Relaxed structures from a DFT study of La(iPrCp)3 adsorbed on α-cristobalite SiO2(101) with 4.9 single silanols per nm²

They can include metastable forms and reference structures, such as a clean host or a free molecule. Learned potentials proposed many of the starting structures, and made any amorphous part.

A slab (C24H49LaO64Si32), relaxed in r2SCAN+rVV10 with the first 40 atoms held:
170
Lattice="12.8567 0 0 -2.0524 12.6918 0 0 0 32" pbc="T T F"
H 7.08 2.814 5
H 3.353 5.987 5
H -0.375 9.16 5
H 8.755 12.333 5
H 1.73 0.184 5.474
H 10.859 3.357 5.474
H 7.132 6.53 5.474
H 3.405 9.703 5.474
O 5.86 1.102 6.332
O 2.133 4.275 6.332
O 11.262 7.448 6.332
O 7.535 10.621 6.332
Si 6.589 2.542 6.355
Si 2.862 5.715 6.355
Si -0.866 8.888 6.355
Si 8.264 12.061 6.355
Si 2.254 0.294 6.843
O 9.267 0.518 6.773
Si 11.383 3.467 6.843
O 5.539 3.691 6.773
Si 7.656 6.64 6.843
O 1.812 6.864 6.773
Si 3.929 9.813 6.843
O 10.941 10.037 6.773
O 0 2.816 6.898
O 9.129 5.989 6.898
O 5.402 9.162 6.898
O 1.675 12.335 6.898
Si 5.232 0.017 7.345
O 2.383 1.84 7.29
Si 1.505 3.19 7.345
O 11.512 5.013 7.29
Si 10.634 6.363 7.345
O 7.785 8.186 7.29
Si 6.907 9.536 7.345
O 4.058 11.358 7.29
O 7.806 2.577 7.414
O 4.078 5.75 7.414
O 0.351 8.923 7.414
O 9.48 12.096 7.414
Si 9.104 1.722 7.835
O 10.409 2.672 7.867
Si 5.38 4.892 7.854
O 6.681 5.849 7.863
Si 1.65 8.066 7.86
O 2.955 9.019 7.863
Si 10.773 11.238 7.853
O -0.773 12.185 7.866
O 1.538 3.793 8.84
O 10.666 7.001 8.826
O 6.947 10.186 8.818
O 5.258 0.611 8.853
O 8.859 1.131 9.31
O 10.512 10.685 9.348
O 5.217 4.32 9.355
O 1.467 7.521 9.372
O 9.296 5.258 10.224
O 5.536 8.433 10.164
Si 6.289 9.862 10.245
Si 4.613 0.348 10.31
O 0.169 2.08 10.299
Si 0.922 3.513 10.303
Si 10.035 6.698 10.274
O 1.732 11.648 10.267
O -0.114 4.708 10.641
O 5.227 11.018 10.622
O 3.64 1.573 10.693
O 8.975 7.858 10.65
Si 9.418 1.29 10.81
O 10.879 0.626 10.929
Si 5.721 4.51 10.885
Si 1.944 7.695 10.915
Si 11.034 10.817 10.874
O -0.354 10.163 10.968
O 7.199 3.899 11.108
O 3.435 7.109 11.118
O 9.558 2.835 11.254
O 5.82 6.072 11.285
Si 4.989 7.45 11.34
O 5.775 0.275 11.446
Si 12.38 1.051 11.374
O 2.091 3.547 11.414
Si 8.753 4.231 11.361
O 11.203 6.722 11.39
O 2.019 9.247 11.365
O 7.446 9.886 11.373
Si 1.146 10.606 11.37
O -1.687 12.355 11.36
Si 5.089 12.167 11.747
O 8.373 0.509 11.764
Si 3.424 2.725 11.825
O 4.695 3.726 11.843
Si -0.342 5.85 11.767
O 0.929 6.846 11.845
Si 8.749 9.011 11.763
O 10.025 9.995 11.838
O 12.432 1.809 12.803
O 8.987 4.894 12.833
O 5.224 8.209 12.769
O 1.245 11.261 12.852
H 0.825 12.116 13.003
H 9.904 4.889 13.146
H 6.131 8.181 13.107
H 7.983 11.946 13.147
O -0.708 5.146 13.19
O 8.366 8.336 13.197
H 4.895 10.499 13.242
O 5.091 11.448 13.229
O 3.167 2.074 13.276
H 6.921 2.066 13.343
H -0.305 4.287 13.367
H 8.732 7.466 13.39
H 11.856 1.451 13.504
H 9.557 1.83 13.841
H 3.93 1.948 13.866
H 5.042 0.236 13.981
C 8.158 12.396 14.113
H 3.048 8.976 14.162
C 6.55 1.847 14.335
C 9.982 1.058 14.469
H 1.353 8.974 14.631
C 5.524 0.923 14.663
C 2.373 8.993 15.019
H 5.127 8.979 15.072
H 2.416 11.102 15.244
H 8.929 10.684 15.281
C 8.641 11.724 15.254
C 6.979 2.455 15.53
H 7.736 3.223 15.603
H 2.543 8.081 15.597
La 5.796 12.393 15.665
C 10.316 1.2 15.837
C 5.122 9.621 15.941
C 2.581 10.232 15.891
C 5.32 0.984 16.059
C 8.728 12.643 16.326
H 10.279 2.125 16.395
C 3.98 10.284 16.463
H 4.599 0.408 16.622
C 6.219 1.925 16.604
H 0.522 10.26 16.559
H 7.21 9.439 16.678
C 6.217 9.841 16.804
C 1.523 10.282 16.994
H 10.09 10.378 17.209
H 12.517 0.12 17.481
C 4.397 10.934 17.648
H 1.603 11.186 17.6
C 9.449 12.419 17.635
H 6.829 4.413 17.714
H 1.628 9.425 17.663
H 5.089 4.13 17.768
C 5.772 10.664 17.859
C 6.29 2.338 18.049
C 9.594 10.944 17.998
H 8.455 2.425 18.157
C 6.043 3.839 18.211
H 8.619 10.488 18.183
H 3.768 11.513 18.311
H 7.777 0.856 18.624
H 10.812 1.57 18.583
H 5.493 1.801 18.577
C 7.625 1.94 18.677
H 6.357 10.987 18.708
C 10.9 0.506 18.802
H 10.191 10.837 18.906
H 9.905 0.129 19.049
H 6.036 4.123 19.265
H 11.526 0.401 19.691
H 7.68 2.223 19.731

A slab (C24H49LaO64Si32), relaxed in r2SCAN+rVV10 with the first 40 atoms held:
170
Lattice="12.8567 0 0 -2.0524 12.6918 0 0 0 32" pbc="T T F"
H 7.08 2.814 5
H 3.353 5.987 5
H -0.375 9.16 5
H 8.755 12.333 5
H 1.73 0.184 5.474
H 10.859 3.357 5.474
H 7.132 6.53 5.474
H 3.405 9.703 5.474
O 5.86 1.102 6.332
O 2.133 4.275 6.332
O 11.262 7.448 6.332
O 7.535 10.621 6.332
Si 6.589 2.542 6.355
Si 2.862 5.715 6.355
Si -0.866 8.888 6.355
Si 8.264 12.061 6.355
Si 2.254 0.294 6.843
O 9.267 0.518 6.773
Si 11.383 3.467 6.843
O 5.539 3.691 6.773
Si 7.656 6.64 6.843
O 1.812 6.864 6.773
Si 3.929 9.813 6.843
O 10.941 10.037 6.773
O 0 2.816 6.898
O 9.129 5.989 6.898
O 5.402 9.162 6.898
O 1.675 12.335 6.898
Si 5.232 0.017 7.345
O 2.383 1.84 7.29
Si 1.505 3.19 7.345
O 11.512 5.013 7.29
Si 10.634 6.363 7.345
O 7.785 8.186 7.29
Si 6.907 9.536 7.345
O 4.058 11.358 7.29
O 7.806 2.577 7.414
O 4.078 5.75 7.414
O 0.351 8.923 7.414
O 9.48 12.096 7.414
Si 9.104 1.722 7.836
O 10.409 2.672 7.867
Si 5.381 4.893 7.852
O 6.681 5.851 7.862
Si 1.65 8.063 7.853
O 2.952 9.02 7.865
Si 10.775 11.237 7.856
O -0.774 12.187 7.865
O 1.54 3.804 8.833
O 10.669 7.004 8.825
O 6.956 10.193 8.814
O 5.229 0.61 8.858
O 8.859 1.132 9.312
O 1.461 7.479 9.349
O 5.225 4.321 9.353
O 10.547 10.675 9.353
O 5.513 8.461 10.146
O 9.298 5.269 10.229
Si 6.286 9.879 10.237
Si 4.606 0.384 10.338
O 0.184 2.093 10.3
Si 0.926 3.531 10.299
Si 10.038 6.708 10.274
O 1.719 11.687 10.327
O -0.127 4.718 10.625
O 8.98 7.871 10.644
O 5.234 11.045 10.607
O 3.66 1.62 10.743
Si 9.428 1.297 10.81
O 10.89 0.639 10.921
Si 5.734 4.533 10.877
Si 1.952 7.662 10.881
Si 11.049 10.824 10.887
O -0.344 10.164 11.036
O 7.204 3.907 11.112
O 3.443 7.074 11.088
O 9.565 2.844 11.247
O 5.858 6.103 11.248
Si 4.988 7.456 11.31
O 2.04 9.223 11.29
O 5.796 0.312 11.445
Si 12.392 1.062 11.37
O 2.093 3.6 11.405
Si 8.759 4.238 11.363
O 11.206 6.735 11.392
O 7.436 9.886 11.373
Si 1.176 10.589 11.384
O -1.688 12.365 11.351
Si 5.097 12.188 11.738
O 8.394 0.515 11.776
O 4.699 3.79 11.85
Si -0.342 5.853 11.758
O 0.936 6.844 11.838
Si 8.747 9.02 11.759
O 10.02 10.008 11.84
Si 3.423 2.79 11.855
O 5.202 8.213 12.746
O 12.431 1.829 12.796
O 8.997 4.896 12.837
O 1.353 11.264 12.847
H 9.914 4.887 13.148
H 6.106 8.176 13.095
O -0.702 5.148 13.182
O 8.365 8.339 13.191
H 4.929 10.485 13.191
O 5.082 11.442 13.21
H 8.099 11.905 13.191
O 3.141 2.249 13.337
H 6.736 2.06 13.374
H -0.3 4.287 13.355
H 8.729 7.467 13.379
H 11.889 1.448 13.509
H 1.276 10.7 13.621
H 9.546 1.785 13.779
H 3.886 1.999 13.904
H 4.879 0.253 14.133
H 2.869 9.052 14.151
C 8.209 12.387 14.152
C 6.467 1.805 14.39
C 9.96 1.048 14.452
C 5.461 0.889 14.79
H 1.209 8.97 14.769
H 4.996 8.929 14.974
C 2.265 9.012 15.06
C 8.659 11.77 15.339
H 8.98 10.743 15.42
H 2.326 11.121 15.433
C 7.021 2.371 15.555
H 7.798 3.12 15.572
H 2.493 8.069 15.562
La 5.794 12.324 15.621
C 10.217 1.247 15.828
C 5.057 9.544 15.859
C 2.53 10.196 15.993
C 5.402 0.904 16.199
C 10.697 0.034 16.383
H 10.115 2.185 16.355
H 7.18 9.294 16.47
C 3.964 10.214 16.467
C 6.38 1.807 16.686
C 6.204 9.715 16.663
H 4.726 0.317 16.803
H 0.52 10.159 16.815
C 1.554 10.166 17.17
H 10.257 10.692 17.417
C 4.462 10.819 17.646
H 12.235 0.425 17.756
H 8.458 3.303 17.786
H 1.717 9.272 17.776
C 5.836 10.508 17.768
H 1.675 11.035 17.819
C 9.227 12.574 17.766
H 6.961 4.227 17.934
C 6.682 2.089 18.139
H 8.643 10.507 18.104
C 9.543 11.124 18.119
C 7.506 3.361 18.317
H 3.886 11.387 18.364
H 7.279 1.256 18.547
H 10.229 1.593 18.622
H 4.76 2.969 18.608
H 6.471 10.784 18.597
C 10.413 0.54 18.841
H 9.443 0.041 18.919
H 4.829 1.233 18.914
C 5.4 2.161 18.97
H 9.977 11.061 19.119
H 7.723 3.533 19.373
H 10.897 0.483 19.818
H 5.632 2.348 20.021

A slab (C24H49LaO64Si32), relaxed in r2SCAN+rVV10 with the first 40 atoms held:
170
Lattice="12.8567 0 0 -2.0524 12.6918 0 0 0 32" pbc="T T F"
H 7.08 2.814 5
H 3.353 5.987 5
H -0.375 9.16 5
H 8.755 12.333 5
H 1.73 0.184 5.474
H 10.859 3.357 5.474
H 7.132 6.53 5.474
H 3.405 9.703 5.474
O 5.86 1.102 6.332
O 2.133 4.275 6.332
O 11.262 7.448 6.332
O 7.535 10.621 6.332
Si 6.589 2.542 6.355
Si 2.862 5.715 6.355
Si -0.866 8.888 6.355
Si 8.264 12.061 6.355
Si 2.254 0.294 6.843
O 9.267 0.518 6.773
Si 11.383 3.467 6.843
O 5.539 3.691 6.773
Si 7.656 6.64 6.843
O 1.812 6.864 6.773
Si 3.929 9.813 6.843
O 10.941 10.037 6.773
O 0 2.816 6.898
O 9.129 5.989 6.898
O 5.402 9.162 6.898
O 1.675 12.335 6.898
Si 5.232 0.017 7.345
O 2.383 1.84 7.29
Si 1.505 3.19 7.345
O 11.512 5.013 7.29
Si 10.634 6.363 7.345
O 7.785 8.186 7.29
Si 6.907 9.536 7.345
O 4.058 11.358 7.29
O 7.806 2.577 7.414
O 4.078 5.75 7.414
O 0.351 8.923 7.414
O 9.48 12.096 7.414
Si 9.104 1.721 7.836
O 10.409 2.672 7.867
Si 5.38 4.892 7.853
O 6.681 5.849 7.863
Si 1.651 8.066 7.859
O 2.955 9.02 7.863
Si 10.773 11.238 7.853
O -0.773 12.185 7.866
O 1.54 3.792 8.841
O 10.667 7 8.827
O 6.949 10.192 8.815
O 5.259 0.609 8.854
O 8.862 1.126 9.311
O 10.514 10.684 9.348
O 5.217 4.313 9.352
O 1.47 7.517 9.371
O 5.537 8.437 10.149
O 9.298 5.259 10.228
Si 6.289 9.866 10.241
Si 4.617 0.349 10.313
O 0.172 2.079 10.3
Si 0.927 3.512 10.306
Si 10.039 6.698 10.276
O 1.734 11.65 10.275
O -0.109 4.706 10.646
O 5.228 11.022 10.621
O 3.646 1.576 10.694
O 8.982 7.86 10.651
Si 9.422 1.286 10.812
O 10.883 0.623 10.934
Si 5.726 4.509 10.879
Si 1.95 7.692 10.912
Si 11.038 10.817 10.873
O -0.351 10.162 10.968
O 7.202 3.894 11.105
O 3.442 7.108 11.114
O 9.564 2.833 11.247
O 5.829 6.073 11.266
Si 4.997 7.45 11.325
Si 12.385 1.05 11.375
O 2.096 3.544 11.417
Si 8.756 4.227 11.361
O 11.209 6.722 11.391
O 2.024 9.246 11.36
O 7.447 9.888 11.367
Si 1.149 10.603 11.373
O -1.681 12.355 11.359
O 5.778 0.281 11.451
Si 5.091 12.169 11.749
O 8.38 0.506 11.771
Si 3.432 2.727 11.826
O 4.702 3.73 11.845
Si -0.336 5.85 11.77
O 0.936 6.845 11.846
Si 8.75 9.015 11.76
O 10.027 9.998 11.84
O 12.439 1.808 12.804
O 8.986 4.883 12.835
O 5.243 8.207 12.752
O 1.25 11.247 12.859
H 0.831 12.101 13.017
H 6.154 8.183 13.082
H 9.901 4.873 13.154
O -0.702 5.152 13.195
O 8.357 8.344 13.194
H 4.893 10.491 13.231
O 5.088 11.44 13.227
H 8.122 11.907 13.207
O 3.188 2.071 13.278
H -0.295 4.297 13.38
H 8.742 7.489 13.409
H 11.867 1.449 13.507
H 6.795 2.1 13.453
H 9.529 1.786 13.77
H 3.943 1.968 13.88
H 4.968 0.226 14.118
H 3.11 8.932 14.093
C 8.232 12.403 14.161
C 9.963 1.064 14.448
C 6.5 1.817 14.455
H 1.421 8.888 14.585
C 5.5 0.872 14.802
C 2.447 8.904 14.959
H 5.201 8.901 14.998
H 2.463 11.001 15.274
H 9.041 10.788 15.444
C 8.701 11.809 15.352
H 2.638 7.97 15.493
C 7.012 2.356 15.651
H 7.773 3.118 15.713
La 5.828 12.313 15.651
C 10.226 1.282 15.819
C 5.202 9.524 15.881
C 2.652 10.106 15.88
C 5.403 0.841 16.209
H 10.107 2.224 16.337
C 10.728 0.084 16.385
C 4.058 10.157 16.434
H 7.303 9.351 16.586
H 0.603 10.067 16.58
C 6.351 1.745 16.748
C 6.306 9.74 16.732
H 4.726 0.217 16.771
C 1.611 10.092 17
H 10.285 10.758 17.446
H 1.743 9.211 17.633
C 4.482 10.782 17.631
H 1.683 10.973 17.641
H 12.263 0.505 17.754
C 5.862 10.525 17.815
C 9.258 12.648 17.77
H 8.38 3.227 17.95
H 6.87 4.131 18.093
C 9.58 11.206 18.148
C 6.609 1.985 18.217
H 8.679 10.59 18.16
H 3.856 11.33 18.32
C 7.415 3.258 18.459
H 7.203 1.145 18.615
H 10.252 1.673 18.605
H 4.663 2.825 18.653
H 6.451 10.828 18.669
C 10.437 0.623 18.834
H 9.468 0.122 18.912
H 4.747 1.082 18.91
C 5.302 2.016 19.011
H 10.03 11.164 19.142
H 7.604 3.395 19.525
H 10.916 0.577 19.814
H 5.499 2.175 20.073

A slab (C24H49LaO64Si32), relaxed in r2SCAN+rVV10 with the first 40 atoms held:
170
Lattice="12.8567 0 0 -2.0524 12.6918 0 0 0 32" pbc="T T F"
H 7.08 2.814 5
H 3.353 5.987 5
H -0.375 9.16 5
H 8.755 12.333 5
H 1.73 0.184 5.474
H 10.859 3.357 5.474
H 7.132 6.53 5.474
H 3.405 9.703 5.474
O 5.86 1.102 6.332
O 2.133 4.275 6.332
O 11.262 7.448 6.332
O 7.535 10.621 6.332
Si 6.589 2.542 6.355
Si 2.862 5.715 6.355
Si -0.866 8.888 6.355
Si 8.264 12.061 6.355
Si 2.254 0.294 6.843
O 9.267 0.518 6.773
Si 11.383 3.467 6.843
O 5.539 3.691 6.773
Si 7.656 6.64 6.843
O 1.812 6.864 6.773
Si 3.929 9.813 6.843
O 10.941 10.037 6.773
O 0 2.816 6.898
O 9.129 5.989 6.898
O 5.402 9.162 6.898
O 1.675 12.335 6.898
Si 5.232 0.017 7.345
O 2.383 1.84 7.29
Si 1.505 3.19 7.345
O 11.512 5.013 7.29
Si 10.634 6.363 7.345
O 7.785 8.186 7.29
Si 6.907 9.536 7.345
O 4.058 11.358 7.29
O 7.806 2.577 7.414
O 4.078 5.75 7.414
O 0.351 8.923 7.414
O 9.48 12.096 7.414
Si 1.648 8.065 7.84
Si 9.103 1.72 7.857
O 10.409 2.671 7.864
Si 5.373 4.893 7.855
O 6.682 5.841 7.865
O 2.954 9.017 7.867
Si 10.783 11.24 7.851
O -0.773 12.195 7.863
O 5.27 0.676 8.814
O 1.55 3.829 8.821
O 10.657 6.969 8.841
O 6.943 10.126 8.851
O 1.413 7.472 9.32
O 8.896 1.167 9.363
O 5.13 4.351 9.357
O 10.617 10.677 9.356
O 0.075 2.15 10.198
O 1.817 11.632 10.177
Si 4.618 0.377 10.251
Si 0.868 3.56 10.251
O 9.183 5.333 10.295
Si 10.009 6.727 10.297
O 5.548 8.428 10.302
Si 6.321 9.852 10.316
O 3.56 1.538 10.62
O -0.152 4.765 10.575
O 9.03 7.962 10.639
O 5.292 11.054 10.651
Si 1.94 7.658 10.831
Si 9.375 1.349 10.903
Si 5.631 4.491 10.891
Si -1.749 10.899 10.884
O 7.103 3.854 11.02
O 3.397 6.996 11.005
O 10.858 0.743 11.094
O -0.272 10.293 11.129
O 2.085 9.218 11.224
Si 12.396 1.135 11.348
O 9.467 2.902 11.341
Si 1.29 10.618 11.328
O -1.65 12.464 11.271
O 5.781 0.381 11.371
O 2.021 3.551 11.385
Si 8.618 4.277 11.395
O 5.742 6.028 11.386
O 11.175 6.704 11.42
Si 4.91 7.419 11.399
O 7.472 9.862 11.454
Si 3.33 2.677 11.749
Si -0.338 5.866 11.748
O 8.357 0.515 11.846
O 4.605 3.663 11.833
O 0.9 6.906 11.815
Si 8.842 9.072 11.811
O 10.075 10.119 11.841
Si 5.039 12.205 11.761
O -0.296 1.86 12.799
O 4.998 8.195 12.819
O 1.556 11.31 12.785
O 8.775 4.885 12.888
H 8.563 5.812 13.049
H 2.486 11.307 13.068
H 0.597 1.865 13.169
O 2.986 1.968 13.178
H 12.081 4.244 13.217
O -0.421 5.14 13.194
O 8.712 8.331 13.244
O 4.643 11.518 13.185
H 3.279 1.056 13.292
H 5.018 10.651 13.383
H 4.351 7.997 13.518
H 1.853 8.17 13.619
H 2.672 5.661 13.701
H -0.223 9.505 13.815
H 9.456 8.408 13.861
H -0.963 11.989 13.984
H 11.465 7.097 14.148
H 5.066 5.463 14.407
C 2.415 8.224 14.538
H 4.211 3.928 14.616
C -0.786 9.181 14.678
C 2.931 5.674 14.768
C 11.448 7.925 14.843
C 4.269 4.962 14.96
C -1.229 12.302 14.995
H 1.156 0.643 15.137
H 2.311 10.385 15.076
H 10.538 12.28 15.079
H 1.74 3.896 15.189
C 2.994 7.114 15.21
H 0.832 5.377 15.324
C 2.631 9.383 15.321
C 1.819 4.934 15.52
C -1.024 9.959 15.838
H 0.501 11.443 15.885
H 4.551 4.95 16.015
C -0.585 11.388 16.042
C 10.807 7.92 16.108
C 3.561 7.604 16.411
H 10.231 7.105 16.523
C 3.34 8.996 16.476
H 2.021 4.927 16.596
La 0.706 7.874 16.728
C 11.042 9.171 16.715
H 4.095 7.018 17.145
H 3.693 9.659 17.253
C -0.879 11.896 17.45
H 1.551 0.22 17.576
H 10.901 11.913 17.638
H 10.673 9.479 17.681
H -0.414 11.268 18.213
H 0.133 5.003 18.518
H 2.013 10.532 18.705
C 0.346 6.018 18.825
H 2.572 6.04 18.981
H 11.178 6.923 18.989
C 1.63 6.566 19.062
C -0.607 7.024 19.078
H 3.483 8.582 19.355
C 1.478 7.914 19.459
C 0.087 8.195 19.455
H -0.371 9.134 19.732
C 2.259 10.298 19.745
C 2.583 8.818 19.936
H 3.107 10.92 20.036
H 1.408 10.592 20.363
C 2.9 8.533 21.409
H 3.16 7.485 21.558
H 3.735 9.149 21.753
H 2.031 8.755 22.033

The free adsorbate (C24H33La), relaxed in r2SCAN+rVV10:
58
C24H33La
La 0.101 -0.053 -0.52
C -0.425 -2.758 0.062
C -1.711 -2.166 -0.028
C -2.73 -2.393 -1.112
C -3.273 -3.823 -1.075
C -2.16 -2.076 -2.498
C -1.869 -1.333 1.101
C -0.687 -1.386 1.87
C 0.203 -2.278 1.229
H 0.004 -3.457 -0.642
H -3.564 -1.706 -0.924
H -4.047 -3.97 -1.832
H -3.697 -4.052 -0.097
H -2.471 -4.539 -1.267
H -1.314 -2.728 -2.728
H -2.911 -2.215 -3.279
H -1.82 -1.035 -2.575
H -2.755 -0.76 1.329
H -0.511 -0.87 2.804
H 1.186 -2.559 1.581
C 2.397 0.724 -1.953
C 2.89 -0.141 -0.946
C 3.652 0.293 0.281
C 2.683 0.78 1.366
C 4.552 -0.807 0.832
C 2.45 -1.448 -1.261
C 1.685 -1.386 -2.446
C 1.655 -0.041 -2.876
H 2.569 1.791 -2.002
H 4.281 1.144 -0.005
H 2.043 -0.044 1.71
H 2.054 1.601 1.001
H 3.207 1.152 2.25
H 5.241 -1.17 0.068
H 3.959 -1.656 1.18
H 5.135 -0.443 1.68
H 2.66 -2.344 -0.695
H 1.238 -2.227 -2.956
H 1.175 0.33 -3.771
C -0.043 2.76 -0.503
C -0.956 2.368 0.515
C -0.774 2.585 1.999
C -0.37 4.032 2.294
C -2.018 2.207 2.796
C -2.057 1.766 -0.132
C -1.823 1.775 -1.528
C -0.582 2.406 -1.755
H 0.892 3.282 -0.35
H 0.047 1.944 2.358
H -1.153 4.716 1.959
H 0.552 4.306 1.779
H -0.217 4.18 3.365
H -2.286 1.159 2.652
H -1.852 2.368 3.862
H -2.87 2.819 2.49
H -2.94 1.377 0.351
H -2.505 1.418 -2.287
H -0.125 2.585 -2.717
